Relaxed surfaces of SrGdMnGaO6 (P21)

Miller indices refer to the conventional cell with roughly a = 5.4 Å, b = 5.4 Å, c = 7.7 Å, beta = 90.0°. A slab's termination, or an adsorbate's site, needn't be the most stable one. Unless it was free, the lattice is the bulk crystal's, which may come from another functional.

A (001) slab (4 Ga, 4 Gd, 4 Mn, 24 O and 4 Sr atoms), relaxed in r2SCAN+U with the first 18 atoms held:
40
Lattice="5.3838 0 0 0 5.4031 0 0 0 28.9538" pbc="T T F"
O 0.97 5.34 11.55
Gd 4.024 0.242 11.571
O 4.418 2.638 11.597
Gd 1.363 2.944 11.576
O 2.559 1.552 13.124
O 2.878 4.213 13.125
Ga 1.352 0.038 13.512
Mn 4.063 2.727 13.465
O 5.167 1.198 13.602
O 0.173 3.857 13.6
O 1.61 0.042 15.447
Sr 1.312 2.608 15.401
O 3.78 2.744 15.352
Sr 4.078 5.31 15.397
O 5.217 1.155 17.199
O 0.223 3.899 17.197
Mn 1.327 0.025 17.334
Ga 4.038 2.74 17.286
O 3.884 2.733 7.668
O 1.509 0.033 7.776
Sr 1.371 2.61 7.842
Sr 4.019 5.312 7.84
O 5.183 1.113 9.557
Ga 4.046 2.728 9.581
O 0.258 3.864 9.558
Mn 1.319 0.016 9.652
O 2.473 1.538 9.962
O 2.862 4.288 9.963
O 2.533 1.511 17.701
O 2.839 4.245 17.704
O 0.959 5.35 19.184
Gd 4.015 0.22 19.3
O 4.467 2.66 19.273
Gd 1.428 2.945 19.306
O 2.617 1.529 20.772
O 2.86 4.198 20.778
Mn 4.165 2.762 21.048
Ga 1.323 0.098 21.065
O 5.174 1.215 21.295
O 0.21 3.881 21.278

A (11-2) slab (16 Ga, 16 Gd, 16 Mn, 96 O and 16 Sr atoms), relaxed in r2SCAN+U with the first 64 atoms held:
160
Lattice="7.6275 0 0 0.0517 21.6105 0 0 0 26.0117" pbc="T T F"
O 4.829 10.036 11.368
O 4.855 20.842 11.368
O 0.938 4.475 11.533
O 4.817 5.163 11.549
O 0.964 15.28 11.533
O 4.843 15.968 11.549
Sr 0.857 2.008 11.61
Sr 4.723 1.973 11.569
Mn 6.71 4.755 11.622
Ga 2.9 10.18 11.639
Sr 0.883 12.813 11.61
Sr 4.749 12.778 11.569
Mn 6.736 15.56 11.622
Ga 2.926 20.985 11.639
Ga 2.892 4.737 11.672
Mn 6.691 10.15 11.675
Ga 2.918 15.542 11.672
Mn 6.717 20.955 11.675
Gd 1.123 7.57 11.763
Gd 4.958 7.55 11.751
Gd 1.149 18.375 11.763
Gd 4.984 18.356 11.751
O 0.953 10.056 12.064
O 0.979 20.862 12.064
O 6.926 6.329 12.72
O 6.952 17.134 12.72
O 3.098 8.548 12.782
O 3.124 19.354 12.782
O 6.412 0.75 12.894
O 3.077 3.24 12.91
O 6.437 11.556 12.894
O 3.103 14.045 12.91
O 6.522 3.568 13.105
O 2.606 6.036 13.102
O 6.378 8.96 13.128
O 6.548 14.373 13.105
O 2.632 16.841 13.102
O 6.404 19.765 13.128
O 3.095 0.458 13.276
O 3.121 11.263 13.276
O 1.003 1.924 14.069
O 1.029 12.729 14.069
O 4.765 7.168 14.234
O 1.017 7.856 14.249
O 4.791 17.973 14.234
O 1.043 18.661 14.249
Ga 6.702 2.067 14.34
Sr 0.923 4.666 14.27
Sr 4.684 4.7 14.31
Mn 2.91 7.447 14.323
Ga 6.728 12.873 14.34
Sr 0.949 15.471 14.27
Sr 4.71 15.506 14.31
Mn 2.936 18.252 14.323
Mn 2.865 2.037 14.376
Ga 6.72 7.43 14.373
Mn 2.891 12.842 14.376
Ga 6.746 18.235 14.373
Gd 1.158 10.243 14.452
Gd 4.95 10.262 14.464
Gd 1.184 21.048 14.452
Gd 4.976 21.068 14.464
O 4.755 1.944 14.764
O 4.781 12.749 14.764
O 2.8 0.562 7.851
O 6.59 8.96 7.864
O 2.826 11.368 7.851
O 6.616 19.765 7.864
O 6.714 3.926 8.002
O 6.739 14.731 8.002
O 3.003 5.688 8.108
O 3.029 16.493 8.108
O 1.049 7.276 8.693
Sr 0.923 10.084 8.694
O 1.074 18.081 8.693
Sr 0.949 20.889 8.694
O 4.791 2.006 8.84
Sr 4.785 10.151 8.822
O 4.816 12.811 8.84
Sr 4.81 20.956 8.822
O 1.024 2.316 8.884
O 1.05 13.121 8.884
Mn 2.874 1.863 8.977
Ga 6.694 2.298 8.964
Gd 1.041 4.734 9.005
Ga 6.75 7.597 9.017
Mn 2.9 12.668 8.977
Ga 6.72 13.103 8.964
Gd 1.066 15.539 9.005
Ga 6.775 18.402 9.017
Gd 4.903 4.773 9.078
Mn 2.856 7.205 9.084
Gd 4.928 15.578 9.078
Mn 2.882 18.01 9.084
O 4.762 7.261 9.303
O 4.788 18.067 9.303
O 3.047 3.643 10.025
O 6.891 5.872 10.022
O 3.073 14.448 10.025
O 6.917 16.677 10.022
O 6.863 0.529 10.133
O 2.662 8.915 10.063
O 6.889 11.334 10.133
O 2.688 19.721 10.063
O 2.741 0.915 10.506
O 2.767 11.721 10.506
O 6.45 3.306 10.553
O 2.628 6.357 10.62
O 6.476 14.111 10.553
O 2.654 17.162 10.62
O 6.913 8.546 10.688
O 6.939 19.351 10.688
O 3.091 9.058 15.331
O 3.116 19.863 15.331
O 6.896 0.41 15.39
O 6.922 11.215 15.39
O 2.664 3.47 15.471
O 6.842 5.884 15.499
O 2.69 14.276 15.471
O 6.868 16.69 15.499
O 2.562 0.858 15.939
O 2.75 6.249 15.934
O 2.588 11.664 15.939
O 2.775 17.054 15.934
O 6.841 3.143 15.997
O 6.494 8.714 15.979
O 6.867 13.949 15.997
O 6.52 19.519 15.979
O 4.821 10.598 16.907
O 4.847 21.403 16.907
Ga 2.867 4.56 17.002
O 4.833 4.62 17.004
Mn 6.747 4.94 17.017
Ga 2.952 9.986 17.026
Mn 6.742 10.402 16.971
Ga 2.893 15.366 17.002
O 4.859 15.425 17.004
Mn 6.773 15.745 17.017
Ga 2.978 20.791 17.026
Mn 6.768 21.207 16.971
Gd 4.839 2.15 17.071
Gd 1.036 2.169 17.101
Sr 4.728 7.355 17.109
O 0.912 10.072 17.081
Gd 1.062 12.974 17.101
Gd 4.865 12.955 17.071
Sr 4.754 18.16 17.109
O 0.938 20.878 17.081
Sr 0.972 7.496 17.227
Sr 0.998 18.301 17.227
O 0.943 4.588 17.336
O 0.969 15.393 17.336
O 6.776 1.124 17.96
O 2.955 2.941 18.039
O 6.801 11.929 17.96
O 2.981 13.746 18.039
O 6.662 6.249 18.133
O 2.978 8.601 18.149
O 6.688 17.054 18.133
O 3.004 19.407 18.149

A (010) slab (8 Ga, 8 Gd, 8 Mn, 48 O and 8 Sr atoms), relaxed in r2SCAN+U with the first 32 atoms held:
80
Lattice="5.3838 0 0 -0.0042 15.304 0 0 0 25.8921" pbc="T T F"
Sr 1.308 3.824 11.498
O 4.414 7.629 11.528
Sr 1.305 11.476 11.498
O 4.412 15.281 11.528
Ga 4.034 1.939 11.63
O 3.776 3.873 11.634
Mn 4.059 5.76 11.617
Ga 4.032 9.591 11.63
O 3.774 11.525 11.634
Mn 4.057 13.413 11.617
Gd 1.359 7.649 11.834
Gd 1.357 15.301 11.834
O 0.169 5.625 12.747
O 0.167 13.277 12.747
O 0.219 2.028 12.789
O 0.217 9.68 12.789
O 2.826 1.55 13.144
O 2.873 6.101 13.103
O 2.824 9.202 13.144
O 2.871 13.753 13.103
O 0.967 0.023 14.23
Sr 4.074 3.828 14.2
O 0.965 7.675 14.23
Sr 4.072 11.48 14.2
Mn 1.322 1.892 14.318
O 1.606 3.779 14.335
Ga 1.348 5.713 14.331
Mn 1.32 9.544 14.318
O 1.604 11.431 14.335
Ga 1.346 13.365 14.331
Gd 4.022 0.003 14.535
Gd 4.02 7.655 14.535
O 3.009 5.973 7.944
O 3.006 13.625 7.944
O 2.877 1.67 7.998
O 2.874 9.322 7.998
Sr 4.013 3.832 8.56
Sr 4.011 11.484 8.56
O 0.891 0.032 8.859
O 1.467 3.765 8.884
O 0.889 7.684 8.859
O 1.464 11.417 8.884
Mn 1.448 1.85 9.022
Ga 1.507 5.782 8.983
Mn 1.446 9.502 9.022
Ga 1.505 13.434 8.983
Gd 3.983 7.624 9.099
Gd 3.981 15.276 9.099
O 5.125 2.061 10.007
O 5.173 5.584 10.037
O 5.123 9.713 10.007
O 5.171 13.236 10.037
O 2.402 1.575 10.539
O 2.4 9.227 10.539
O 2.524 6.103 10.585
O 2.522 13.755 10.585
O 5.204 1.968 15.401
O 5.093 5.678 15.432
O 5.202 9.62 15.401
O 5.09 13.33 15.432
O 2.52 1.619 15.933
O 2.456 6.001 15.936
O 2.518 9.271 15.933
O 2.454 13.653 15.936
O 4.174 7.586 16.927
O 4.172 15.238 16.927
Ga 4.175 2.003 17.001
Sr 1.315 3.801 17.023
Mn 4.161 5.707 16.961
Ga 4.173 9.655 17.001
Sr 1.313 11.453 17.023
Mn 4.159 13.359 16.961
Gd 1.099 0.036 17.053
O 3.794 3.87 17.099
Gd 1.097 7.688 17.053
O 3.792 11.522 17.099
O 0.212 5.766 18.004
O 0.21 13.418 18.004
O 0.287 1.822 18.071
O 0.285 9.474 18.071

A (001) slab (8 Ga, 8 Gd, 8 Mn, 48 O and 8 Sr atoms), relaxed in r2SCAN+U:
80
Lattice="5.4031 0 0 0 10.7675 0 0 0 30.7988" pbc="T T F"
O 2.73 7.032 7.659
Sr 5.354 6.78 7.805
O 0.053 9.17 7.789
Sr 2.64 9.386 7.858
O 4.006 5.081 9.298
O 1.22 0.245 9.444
O 1.127 5.499 9.53
Ga 2.771 6.581 9.456
O 3.863 10.605 9.547
Mn 0.058 9.517 9.565
Mn 0.005 4.059 9.847
Ga 2.738 1.361 9.853
O 4.285 7.959 9.94
O 1.518 8.294 9.955
O 4.194 2.588 10.141
O 1.46 2.843 10.148
O 2.695 6.363 11.51
Gd 0.29 6.875 11.502
Gd 2.985 9.327 11.518
Gd 0.198 1.303 11.568
Gd 2.875 4.041 11.605
O 5.251 4.53 11.561
O 5.358 9.787 11.555
O 2.598 0.882 11.681
O 4.197 2.519 13.121
O 1.521 2.833 13.13
O 4.225 7.88 13.106
O 1.572 8.2 13.091
Mn 2.742 6.693 13.425
Mn 2.711 1.311 13.508
Ga 0.022 4.02 13.541
O 1.208 5.585 13.527
Ga 0.042 9.438 13.502
O 3.849 5.193 13.614
O 3.864 10.615 13.642
O 1.192 0.224 13.685
O 2.735 6.956 15.32
Sr 5.296 1.328 15.421
O 2.744 1.653 15.377
Sr 2.611 4.092 15.441
Sr 5.312 6.669 15.358
O 0.042 9.107 15.421
Sr 2.595 9.433 15.378
O 0.033 3.805 15.479
O 3.895 10.539 17.112
O 1.163 0.145 17.155
O 1.148 5.568 17.184
Ga 2.743 1.324 17.297
O 3.91 5.178 17.271
Ga 2.722 6.741 17.258
Mn 0.009 9.451 17.291
Mn 0.04 4.068 17.373
O 4.272 2.562 17.708
O 1.522 2.881 17.693
O 4.221 7.929 17.669
O 1.494 8.242 17.678
O 5.298 9.88 19.118
O 2.655 0.974 19.244
O 2.549 6.231 19.238
Gd 0.172 6.721 19.194
Gd 2.899 9.458 19.231
Gd 0.282 1.435 19.282
Gd 2.99 3.886 19.297
O 5.395 4.398 19.289
O 4.161 7.917 20.651
O 1.491 8.174 20.658
O 4.217 2.467 20.844
O 1.581 2.802 20.859
Ga 0.035 9.401 20.946
Mn 2.705 6.702 20.951
Mn 2.758 1.244 21.234
O 1.16 0.157 21.252
Ga 0.067 4.18 21.343
O 3.825 5.261 21.269
O 3.919 10.516 21.354
O 1.301 5.682 21.499
Sr 5.34 1.376 22.941
O 2.753 1.592 23.01
Sr 2.65 3.982 22.995
O 0.027 3.73 23.14
